Relaxed point defects in Sr12Al14O33 (I-4)

Each is one defect in a periodic cell, named by the atoms that it adds and removes. Nearby atoms may have rearranged, and its site needn't be the most stable one. Unless it was free, the lattice is the bulk crystal's, which may come from another functional.

One interstitial Cu atom (Al14CuO33Sr12, charge +1), loosely relaxed in r2SCAN:
60
Lattice="6.1724 -6.1724 6.1325 6.1724 6.1724 6.1325 -6.1724 -6.1724 6.1325" pbc="T T T"
O 2.51 -0.447 3.365
Sr -0.013 -0.024 3.58
O -0.896 -2.423 3.772
Al 3.032 -1.558 4.617
Sr 2.827 1.688 4.715
Al 0.159 -3.358 4.771
O 1.781 -2.696 5.078
O 5.245 2.266 5.296
O 3.608 -0.536 5.93
O 0.382 0.186 6.037
Sr 0.064 -6.225 6.36
O -0.503 -3.746 6.386
O 2.301 -5.262 6.905
O -2.205 -6.987 6.983
O -4.815 -5.662 7.106
O 4.894 -6.661 7.22
O 2.71 1.857 7.221
Al 3.303 0.208 7.519
Sr 7.471 -3.154 7.591
Sr 1.729 -2.939 7.612
Sr 4.844 3.132 7.588
Al -1.548 -3.136 7.659
Al 3.29 -6.298 7.863
Al -3.267 -5.978 7.9
O 2.571 -7.906 8.117
O 7.427 -0.664 8.13
O 4.959 0.577 8.073
O -2.682 -4.325 8.251
O 2.397 -0.765 8.612
Sr 0.091 0.077 8.831
O -0.474 -2.497 8.875
Al 6.16 -0.041 9.191
O 3.592 -5.731 9.509
O 6.864 -3.813 9.791
O -1.845 -8.79 10.177
O 1.734 -3.563 10.161
O 5.535 -1.258 10.289
O 6.752 1.203 10.276
Al -0.232 -9.431 10.521
Al 0.119 -2.897 10.492
Sr 2.977 -7.945 10.599
Al 3.019 -4.618 10.735
Sr 9.263 1.338 10.745
Al 5.896 -2.898 10.878
Sr 3.017 -1.327 10.859
O -0.529 -11.045 11.184
O 0.471 -1.314 11.205
O 4.266 -3.499 11.265
O 0.757 -8.421 11.502
Sr -0.069 -6.156 12.017
O 2.422 -5.668 12.02
Al -0.003 -12.339 12.259
O 6.666 -2.573 12.45
Cu 5.159 -6.99 12.489
O 3.611 -7.958 13.137
Al 2.82 -6.36 13.602
Sr 4.454 -3.171 13.762
Al 7.717 -3.078 13.757
O 3.806 -5.396 14.633
O 6.633 -3.563 15.051

One interstitial Cu atom (Al14CuO33Sr12, charge +3, atomic moments summing to 1.8 μB), loosely relaxed in r2SCAN:
60
Lattice="6.1724 -6.1724 6.1325 6.1724 6.1724 6.1325 -6.1724 -6.1724 6.1325" pbc="T T T"
O 2.449 -0.478 3.371
O -0.801 -2.177 4.098
Al 3.079 -1.563 4.598
Sr 2.982 1.732 4.652
Al 0.308 -3.371 4.786
O 1.863 -2.696 5.18
O 5.288 2.342 5.409
O 3.642 -0.488 5.869
Cu -0.805 -1.493 5.983
Sr 0.008 -6.253 6.356
O -0.472 -3.512 6.405
O 2.258 -5.375 6.826
O 4.9 -6.717 7.206
O -4.89 -5.635 7.191
O 2.656 1.796 7.161
Al 3.317 0.176 7.483
Sr 7.471 -3.123 7.61
Sr 1.848 -3.113 7.736
Sr 4.836 3.087 7.667
Al 3.274 -6.358 7.809
Al -1.57 -3.166 7.775
Al -3.313 -6.024 7.9
O 2.63 -7.984 8.126
O 7.476 -0.627 8.121
O 4.947 0.567 8.09
O -2.66 -4.397 8.254
O 2.359 -0.835 8.496
O -0.458 -2.528 8.932
Sr 0.076 0.047 8.907
Al 6.183 -0.049 9.168
Sr 6.122 -6.038 9.449
O 3.566 -5.713 9.431
O 6.953 -3.814 9.853
O -1.848 -8.815 10.129
O 1.752 -3.582 10.227
O 6.732 1.251 10.224
O 5.592 -1.251 10.29
Al -0.246 -9.442 10.523
Sr 2.817 -7.911 10.568
Al 0.164 -2.873 10.558
Al 3.064 -4.635 10.725
Sr 9.304 1.278 10.701
Sr 3.063 -1.343 10.781
Al 5.944 -2.886 10.89
O -0.549 -11.052 11.195
O 4.324 -3.527 11.232
O 0.544 -1.266 11.182
O 0.7 -8.412 11.532
Sr -0.029 -6.111 12.033
O 2.522 -5.753 11.973
O 5.984 -6.038 12.196
O 6.642 -2.564 12.492
O 3.905 -0.824 13.065
O 3.649 -8.003 13.154
Al 2.885 -6.39 13.58
Sr 4.442 -3.157 13.765
Al 7.717 -3.108 13.762
O 3.902 -5.431 14.577
O 6.668 -3.591 15.078
Al 6.172 -6.169 18.386

One interstitial Cu atom (Al14CuO33Sr12, charge -1), loosely relaxed in r2SCAN:
60
Lattice="6.1724 -6.1724 6.1325 6.1724 6.1724 6.1325 -6.1724 -6.1724 6.1325" pbc="T T T"
O 2.575 -0.477 3.375
O -0.617 -2.355 3.598
Al 3.169 -1.554 4.637
Sr 3.14 1.744 4.566
Al 0.291 -3.275 4.733
Sr 3.263 -4.856 4.847
O 1.913 -2.675 5.14
O 3.638 -0.383 5.86
O -0.572 -3.554 6.285
Sr -0.111 -6.098 6.367
O 4.691 -6.635 6.958
O 2.096 -5.369 7.038
O 2.666 1.904 7.051
O -4.934 -5.652 7.25
Al 3.3 0.283 7.474
Sr 4.883 3.203 7.529
Sr 7.509 -3.129 7.628
Sr 1.709 -3.001 7.646
Cu 4.611 -2.891 7.564
Al -1.561 -3.072 7.67
Al 3.238 -6.329 7.923
Al -3.333 -6.028 7.877
O 7.358 -0.548 8.094
O -2.55 -4.448 8.163
O 4.885 0.678 8.167
O 2.67 -7.976 8.285
O 2.256 -0.677 8.456
O -0.453 -2.558 8.935
Al 6.159 0.053 9.211
O 3.681 -5.727 9.523
Sr 6.195 -6.082 9.939
O 7.091 -3.719 9.994
O 1.852 -3.554 10.146
O -1.658 -8.718 10.213
O 5.574 -1.165 10.334
O 6.818 1.248 10.324
Al -0.048 -9.491 10.471
Al 0.238 -2.93 10.535
Sr 3.039 -1.331 10.674
Al 3.133 -4.613 10.765
Al 5.985 -2.786 10.936
Sr 3.507 -7.807 10.958
O -0.383 -11.108 11.087
O 4.367 -3.457 11.264
O 1.061 -8.514 11.382
O 0.577 -1.439 11.4
O -0.747 -4.014 11.452
Sr 0.01 -6.332 12.039
O 5.517 -6.413 12.141
O 2.476 -5.619 12.064
Al -0.002 -0.012 12.251
O 6.656 -2.395 12.541
O 3.813 -0.862 13.002
O 3.434 -7.994 13.484
Al 2.831 -6.324 13.665
Sr 4.411 -3.125 13.789
Al 7.749 -3.016 13.78
Sr 6.046 -6.163 14.42
O 3.699 -5.294 14.745
O 6.606 -3.659 14.932

One interstitial Cu atom (Al14CuO33Sr12, atomic moments summing to 0.2 μB), loosely relaxed in r2SCAN:
60
Lattice="6.1724 -6.1724 6.1325 6.1724 6.1724 6.1325 -6.1724 -6.1724 6.1325" pbc="T T T"
O 2.521 -0.43 3.373
Sr -0.004 -0.041 3.558
O -0.906 -2.414 3.793
Al 3.029 -1.555 4.619
Sr 2.828 1.7 4.716
Al 0.159 -3.356 4.773
O 1.78 -2.694 5.093
O 5.229 2.276 5.283
O 3.61 -0.529 5.928
O 0.4 0.18 6.017
Sr 0.072 -6.227 6.359
O -0.493 -3.744 6.394
O 2.309 -5.263 6.901
O -2.193 -6.96 6.977
O -4.827 -5.653 7.12
O 4.897 -6.667 7.22
O 2.71 1.855 7.226
Al 3.301 0.204 7.521
Sr 7.463 -3.147 7.596
Sr 1.731 -2.946 7.62
Sr 4.902 3.123 7.601
Al -1.55 -3.136 7.659
Al 3.292 -6.304 7.858
Al -3.271 -5.975 7.899
O 2.573 -7.911 8.122
O 7.431 -0.661 8.13
O 4.955 0.567 8.079
O -2.69 -4.318 8.25
O 2.396 -0.777 8.608
Sr 0.094 0.075 8.831
O -0.47 -2.5 8.872
Al 6.163 -0.04 9.193
O 3.596 -5.727 9.502
O 6.861 -3.821 9.793
O -1.853 -8.793 10.181
O 1.732 -3.569 10.154
O 5.536 -1.263 10.288
O 6.743 1.197 10.291
Al -0.237 -9.429 10.523
Al 0.12 -2.894 10.494
Sr 2.974 -7.957 10.599
Al 3.017 -4.621 10.735
Sr 9.252 1.329 10.722
Al 5.897 -2.902 10.879
Sr 3.009 -1.328 10.877
O -0.535 -11.043 11.186
O 0.464 -1.292 11.172
O 4.268 -3.505 11.262
O 0.746 -8.414 11.506
Sr -0.061 -6.123 12.025
O 2.438 -5.702 12.001
Cu 5.17 -6.99 12.479
O 6.654 -2.58 12.456
O 3.616 -7.957 13.134
Al 2.826 -6.357 13.602
Sr 4.387 -3.152 13.77
Al 7.714 -3.079 13.761
O 3.833 -5.414 14.63
O 6.621 -3.563 15.05
Al 6.169 -6.168 18.391

One interstitial Cu atom (Al14CuO33Sr12, charge +2, atomic moments summing to 0.9 μB), loosely relaxed in r2SCAN:
60
Lattice="6.1724 -6.1724 6.1325 6.1724 6.1724 6.1325 -6.1724 -6.1724 6.1325" pbc="T T T"
O 2.509 -0.451 3.352
O -0.913 -2.328 3.885
Al 3.033 -1.544 4.617
Sr 2.866 1.701 4.7
Al 0.17 -3.334 4.788
O 1.773 -2.659 5.119
O 5.251 2.312 5.354
O 3.611 -0.503 5.909
O 0.468 0.03 5.908
Al 6.152 -6.167 6.13
Cu -0.875 -1.016 6.235
Sr 0.052 -6.212 6.347
O -0.481 -3.667 6.42
O -2.238 -6.932 6.934
O 2.295 -5.301 6.856
O 4.882 -6.705 7.21
O -4.885 -5.644 7.174
O 2.669 1.833 7.224
Al 3.298 0.194 7.512
Sr 7.443 -3.125 7.626
Al -1.556 -3.141 7.707
Sr 1.763 -3.024 7.665
Sr 4.819 3.101 7.66
Al 3.273 -6.321 7.836
Al -3.294 -5.961 7.892
O 2.566 -7.925 8.127
O 7.47 -0.63 8.146
O 4.951 0.559 8.081
O -2.717 -4.305 8.248
O 2.366 -0.797 8.566
O -0.481 -2.494 8.909
Sr 0.079 0.056 8.932
Al 6.17 -0.034 9.189
Sr 6.153 -6.17 9.502
O 3.588 -5.708 9.467
O 6.868 -3.839 9.827
O -1.867 -8.798 10.18
O 1.735 -3.567 10.194
O 5.564 -1.261 10.286
O 6.722 1.244 10.26
Al -0.256 -9.43 10.539
Al 0.13 -2.88 10.528
Sr 2.901 -7.926 10.585
Al 3.031 -4.622 10.727
Sr 9.243 1.34 10.71
Sr 3.036 -1.338 10.817
Al 5.902 -2.897 10.887
O -0.557 -11.048 11.195
O 0.503 -1.277 11.191
O 4.286 -3.524 11.28
O 0.72 -8.419 11.535
Sr -0.064 -6.123 12.02
O 2.468 -5.714 11.989
O 6.635 -2.591 12.477
O 3.687 -7.927 13.117
Al 2.857 -6.351 13.59
Sr 4.421 -3.087 13.792
Al 7.7 -3.084 13.778
O 3.879 -5.383 14.578
O 6.623 -3.57 15.075
